Relaxed structures: P4/nmm NdOCl(001) on F-43m InP(110)

3 cells of NdOCl(001) on 2 of InP(110), with [100] along [1-10]; the film is strained by +3.2% and −2.7% in the plane and −0.1% along its normal. The learned potential PET-MAD placed the film on the substrate, for up to three pairs of terminations. DFT then relaxed up to 6 Å on each side of the interface, with the rest of the substrate held and the rest of the film rigid, and the same atoms of each slab alone.

The interface (18 Cl, 22 In, 18 Nd, 18 O and 22 P atoms), relaxed in r2SCAN+rVV10:
98
Lattice="4.162 0 0 0 11.772 0 0 0 56" pbc="T T F"
P 2.079 4.235 6.86
P 2.079 10.121 6.86
In 4.16 5.468 7.521
In 4.16 11.354 7.521
In 2.084 2.93 9.08
In 2.084 8.816 9.08
P 0.002 1.466 9.18
P 0.002 7.352 9.18
P 2.082 4.383 11.214
P 2.082 10.269 11.214
In 0.002 5.865 11.274
In 0.002 11.752 11.274
P 0 1.472 13.32
In 2.081 2.943 13.32
P 0 7.358 13.32
In 2.081 8.829 13.32
In 0 0 15.401
P 2.081 4.415 15.401
In 0 5.886 15.401
P 2.081 10.3 15.401
P 0 1.472 17.482
In 2.081 2.943 17.482
P 0 7.358 17.482
In 2.081 8.829 17.482
In 0 0 19.563
P 2.081 4.415 19.563
In 0 5.886 19.563
P 2.081 10.3 19.563
P 0 1.472 21.644
In 2.081 2.943 21.644
P 0 7.358 21.644
In 2.081 8.829 21.644
In 0.001 5.784 23.652
P 2.081 10.362 23.71
In 0 0.07 23.76
P 2.082 4.31 23.804
P 0.001 7.394 25.602
In 2.082 8.803 25.727
P 0.001 1.469 25.95
In 2.082 2.979 26.063
In 0.001 5.806 27.514
In 0 11.248 27.527
P 2.081 9.915 27.994
P 2.082 4.549 28.097
Cl 4.161 7.201 29.949
Cl 4.161 3.099 30.282
Cl 4.161 11.455 30.265
Nd 2.08 5.209 31.424
Nd 2.08 9.22 31.404
Nd 2.08 1.389 31.648
O 4.162 9.189 32.541
O 4.161 5.282 32.594
O 2.08 7.237 32.592
O 2.08 11.116 32.723
O 4.161 1.35 32.822
O 2.08 3.36 32.786
Nd 4.162 7.236 33.768
Nd 4.162 3.358 33.921
Nd 0 11.115 33.888
Cl 2.08 1.353 35.197
Cl 2.08 5.277 35.197
Cl 2.08 9.201 35.197
Cl 4.161 3.315 36.923
Cl 4.161 7.239 36.923
Cl 4.161 11.163 36.923
Nd 2.08 1.352 38.255
Nd 2.08 5.277 38.255
Nd 2.08 9.2 38.255
O 4.161 1.353 39.414
O 4.161 5.277 39.414
O 4.161 9.2 39.414
O 2.08 3.314 39.464
O 2.08 7.238 39.464
O 2.08 11.162 39.464
Nd 4.161 3.315 40.623
Nd 4.161 7.239 40.623
Nd 4.161 11.163 40.623
Cl 2.08 1.353 41.955
Cl 2.08 5.277 41.955
Cl 2.08 9.201 41.955
Cl 4.161 3.315 43.681
Cl 4.161 7.239 43.681
Cl 4.161 11.163 43.681
Nd 2.083 1.354 45.07
Nd 2.083 5.278 45.07
Nd 2.083 9.202 45.07
O 0.005 1.354 46.288
O 2.086 3.315 46.324
O 0.005 5.278 46.288
O 2.086 7.239 46.324
O 0.005 9.202 46.288
O 2.086 11.163 46.324
Nd 0.003 3.315 47.548
Nd 0.003 7.239 47.548
Nd 0.003 11.163 47.548
Cl 2.081 1.357 48.981
Cl 2.081 5.281 48.981
Cl 2.081 9.205 48.981

The strained slab of P4/nmm NdOCl(001) alone (18 Cl, 18 Nd and 18 O atoms), relaxed in r2SCAN+rVV10:
54
Lattice="4.162 0 0 0 11.772 0 0 0 33.6" pbc="T T F"
Cl 0 3.326 7.439
Cl 4.161 7.25 7.439
Cl 4.16 11.174 7.439
Nd 2.08 1.363 8.856
Nd 2.079 5.287 8.856
Nd 2.08 9.211 8.856
O 4.161 1.364 10.015
O 4.161 5.288 10.015
O 4.161 9.212 10.015
O 2.08 3.325 10.062
O 2.08 7.25 10.062
O 2.08 11.174 10.062
Nd 4.161 3.325 11.222
Nd 4.161 7.25 11.222
Nd 4.161 11.174 11.222
Cl 2.079 1.364 12.558
Cl 2.079 5.288 12.558
Cl 2.079 9.212 12.558
Cl 4.16 3.325 14.284
Cl 4.16 7.25 14.284
Cl 4.16 11.174 14.284
Nd 2.079 1.363 15.616
Nd 2.079 5.287 15.616
Nd 2.079 9.211 15.616
O 4.16 1.363 16.775
O 2.079 3.325 16.825
O 4.16 5.287 16.775
O 2.079 7.249 16.825
O 4.16 9.211 16.775
O 2.079 11.173 16.825
Nd 4.16 3.325 17.983
Nd 4.16 7.249 17.983
Nd 4.16 11.173 17.983
Cl 2.079 1.364 19.316
Cl 2.079 5.288 19.316
Cl 2.079 9.212 19.316
Cl 4.16 3.325 21.042
Cl 4.16 7.25 21.042
Cl 4.16 11.174 21.042
Nd 2.082 1.365 22.431
Nd 2.082 5.288 22.431
Nd 2.082 9.213 22.431
O 0.004 1.364 23.649
O 0.004 5.288 23.649
O 0.004 9.212 23.649
O 2.085 3.326 23.685
O 2.085 7.25 23.685
O 2.085 11.174 23.685
Nd 0.001 3.325 24.908
Nd 0.001 7.25 24.908
Nd 0.001 11.174 24.908
Cl 2.08 1.367 26.342
Cl 2.08 5.291 26.342
Cl 2.08 9.215 26.342
